Relaxed point defects in NaSbSr3O6 (R-3c)

Each is one defect in a periodic cell, named by the atoms that it adds and removes. Nearby atoms may have rearranged, and its site needn't be the most stable one. Unless it was free, the lattice is the bulk crystal's, which may come from another functional.

One interstitial Na atom (Na3O12Sb2Sr6, net moment 0.9 μB), relaxed in r2SCAN with the lattice free:
23
Lattice="4.9594 2.8593 3.9352 -4.932 2.8542 3.9046 0.0107 -5.7372 3.9376" pbc="T T T"
Na 0.026 -0.102 2.873
O -1.138 -1.61 4.514
O 1.753 -0.272 4.623
O -0.604 1.483 4.628
Sr 1.337 -2.928 4.836
Sr -3.099 0.102 4.777
Sr 1.824 2.516 4.861
O -0.972 -4.512 4.958
O 4.437 1.238 4.982
O -3.267 3.075 4.955
Sb 0.03 -0.082 5.837
O -4.28 -1.51 6.456
Sr 3.412 -0.308 6.537
O 3.341 -3.24 6.646
O 1.146 4.355 6.583
Sr -1.441 2.758 6.754
Sr -1.535 -2.712 7.001
O -1.788 0.169 7.008
O 0.991 1.248 7.049
O 0.753 -1.643 7.225
Sb 0.075 5.623 7.722
Na -0.409 -0.067 8.72
Na 1.883 -0.145 8.725
